Relaxed structures: Pm-3m KZnF3(100) on Pm-3m BaSnO3(100)

1 cell of KZnF3(100) on 1 of BaSnO3(100), with [001] along [010]; the film is strained by +2.2% and +2.2% in the plane and −1.3% along its normal. The learned potential PET-MAD placed the film on the substrate, for up to three pairs of terminations. DFT then relaxed up to 6 Å on each side of the interface, with the rest of the substrate held and the rest of the film rigid, and the same atoms of each slab alone.

The interface (5 Ba, 15 F, 5 K, 15 O, 5 Sn and 5 Zn atoms), relaxed in r2SCAN+rVV10:
50
Lattice="4.1233 0 0 0 4.1233 0 0 0 51.84" pbc="T T F"
Sn 2.06 2.06 6.773
O 4.122 2.059 6.755
O 2.064 4.122 6.755
Ba 4.122 4.12 8.746
O 2.062 2.061 8.799
O 0.001 2.061 10.855
Sn 2.062 2.06 10.861
O 2.064 4.122 10.856
Ba 0 0 12.916
O 2.062 2.062 12.916
O 2.062 0 14.977
O 0 2.062 14.977
Sn 2.062 2.062 14.977
Ba 0 0 17.039
O 2.062 2.062 17.039
O 2.062 0 19.101
O 0 2.062 19.101
Sn 2.062 2.062 19.101
Ba 0 0 21.157
O 2.062 2.062 21.157
O 2.063 0 23.218
O 0.001 2.062 23.218
Sn 2.062 2.062 23.221
Ba 0 0.001 25.25
O 2.063 2.062 25.258
Zn 2.063 2.062 27.192
F 2.063 0 27.306
F 0.002 2.061 27.306
F 2.064 2.062 29.203
K 0.007 0 29.277
F 2.067 0.001 31.196
F 0.005 2.062 31.196
Zn 2.067 2.062 31.185
K 0.006 0.001 33.17
F 2.067 2.063 33.17
F 2.067 0.001 35.16
F 0.006 2.063 35.16
Zn 2.067 2.063 35.16
K 0.006 0.001 37.151
F 2.067 2.063 37.151
F 2.067 0.001 39.141
F 0.006 2.063 39.141
Zn 2.067 2.063 39.141
F 2.067 2.062 41.128
K 0.003 4.12 41.081
F 2.064 0 43.074
F 0.001 2.061 43.074
Zn 2.063 2.062 43.13
K 0.003 4.122 44.886
F 2.062 2.062 45.089

The strained slab of Pm-3m KZnF3(100) alone (15 F, 5 K and 5 Zn atoms), relaxed in r2SCAN+rVV10:
25
Lattice="4.1233 0 0 0 4.1233 0 0 0 32" pbc="T T F"
F 2.064 0.002 7.045
F 0.003 2.064 7.046
Zn 2.065 2.063 7.117
K 0.005 0.002 9.002
F 2.066 2.063 9.07
F 2.067 0.001 11.043
F 0.006 2.063 11.043
Zn 2.067 2.063 11.057
K 0.008 0.001 13.034
F 2.069 2.062 13.034
F 2.069 0.001 15.024
F 0.008 2.062 15.024
Zn 2.069 2.062 15.024
K 0.008 0.001 17.015
F 2.069 2.062 17.015
F 2.069 0.001 19.005
F 0.008 2.062 19.005
Zn 2.069 2.062 19.005
K 0.005 4.12 20.945
F 2.069 2.062 20.992
F 2.067 0 22.938
F 0.003 2.06 22.938
Zn 2.065 2.061 22.994
K 0.006 4.122 24.75
F 2.065 2.062 24.953

The interface (5 Ba, 15 F, 5 K, 15 O, 5 Sn and 5 Zn atoms), relaxed in r2SCAN+rVV10:
50
Lattice="4.1233 0 0 0 4.1233 0 0 0 51.84" pbc="T T F"
O 2.059 2.06 6.582
Ba 0.001 4.122 6.706
O 0 2.06 8.642
Sn 2.061 2.059 8.621
O 2.062 4.122 8.643
O 2.061 2.062 10.692
Ba 4.121 4.12 10.721
O 2.062 0 12.755
O 0 2.062 12.755
Sn 2.062 2.062 12.755
Ba 0 0 14.817
O 2.062 2.062 14.817
O 2.062 0 16.878
O 0 2.062 16.878
Sn 2.062 2.062 16.878
Ba 0 0 18.94
O 2.062 2.062 18.94
O 0.001 2.061 21.021
Sn 2.063 2.061 20.994
O 2.063 4.123 20.983
O 2.063 2.06 23.055
Ba 0.003 4.122 23.092
O 2.065 4.121 24.929
Sn 2.065 2.061 25.085
O 0.004 2.055 25.347
F 2.064 2.052 27.216
Zn 0.003 2.039 27.375
F 0.003 4.106 27.613
F 0.006 2.043 29.357
K 2.067 4.103 29.374
Zn 0.007 2.04 31.341
F 2.069 2.04 31.332
F 0.007 4.102 31.354
F 0.008 2.04 33.322
K 2.07 4.101 33.322
Zn 0.008 2.04 35.312
F 2.07 2.04 35.312
F 0.008 4.101 35.312
F 0.008 2.04 37.303
K 2.07 4.101 37.303
Zn 0.008 2.04 39.294
F 2.07 2.04 39.294
F 0.008 4.101 39.294
K 2.067 4.097 41.234
F 0.008 2.039 41.28
F 2.065 2.038 43.227
F 0.005 4.101 43.227
Zn 0.004 2.039 43.282
K 2.067 4.099 45.038
F 0.003 2.039 45.241

The interface (5 Ba, 15 F, 5 K, 15 O, 5 Sn and 5 Zn atoms), relaxed in r2SCAN+rVV10:
50
Lattice="4.1233 0 0 0 4.1233 0 0 0 51.84" pbc="T T F"
O 2.059 2.06 6.647
Ba 0.001 4.122 6.771
O 0 2.06 8.707
Sn 2.061 2.059 8.686
O 2.062 4.122 8.707
O 2.061 2.062 10.756
Ba 4.121 4.12 10.785
O 2.062 0 12.82
O 0 2.062 12.82
Sn 2.062 2.062 12.82
Ba 0 0 14.881
O 2.062 2.062 14.881
O 2.062 0 16.943
O 0 2.062 16.943
Sn 2.062 2.062 16.943
Ba 0 0 19.005
O 2.062 2.062 19.005
O 2.063 0.001 21.066
O 0.001 2.062 21.066
Sn 2.062 2.062 21.06
O 2.063 2.063 23.118
Ba 0.001 0.002 23.153
O 2.064 0.002 25.202
O 0.002 2.063 25.202
Sn 2.063 2.063 25.153
K 0.002 0.002 27.246
F 2.065 2.064 27.266
F 2.066 0.003 29.262
F 0.004 2.065 29.262
Zn 2.066 2.064 29.269
K 0.01 0.002 31.244
F 2.065 2.064 31.247
F 2.067 0.003 33.228
F 0.005 2.064 33.228
Zn 2.067 2.064 33.228
K 0.005 0.003 35.219
F 2.067 2.064 35.219
F 2.067 0.003 37.21
F 0.005 2.064 37.21
Zn 2.067 2.064 37.21
K 0.005 0.003 39.2
F 2.067 2.064 39.2
F 2.062 0.004 41.182
F 0.002 2.064 41.184
Zn 2.063 2.066 41.181
K 0 0.003 43.238
F 2.063 2.063 43.164
Zn 2.058 2.067 45.129
F 2.059 0.006 45.186
F 4.12 2.064 45.184

The strained slab of Pm-3m KZnF3(100) alone (15 F, 5 K and 5 Zn atoms), relaxed in r2SCAN+rVV10:
25
Lattice="4.1233 0 0 0 4.1233 0 0 0 32" pbc="T T F"
F 2.062 2.063 7.048
K 0.001 0 7.25
Zn 2.062 2.064 9.006
F 2.063 0.003 9.059
F 0.002 2.062 9.059
F 2.065 2.063 11.008
K 0.004 0.001 11.054
F 2.067 0.003 12.994
F 0.005 2.065 12.994
Zn 2.067 2.065 12.994
K 0.005 0.003 14.984
F 2.067 2.065 14.984
F 2.067 0.003 16.975
F 0.005 2.065 16.975
Zn 2.067 2.065 16.975
K 0.005 0.003 18.965
F 2.067 2.065 18.965
F 2.062 0.004 20.948
F 0.002 2.064 20.95
Zn 2.063 2.066 20.946
F 2.063 2.063 22.93
K 0 0.003 23.003
Zn 2.058 2.067 24.895
F 4.119 2.064 24.95
F 2.059 0.006 24.952
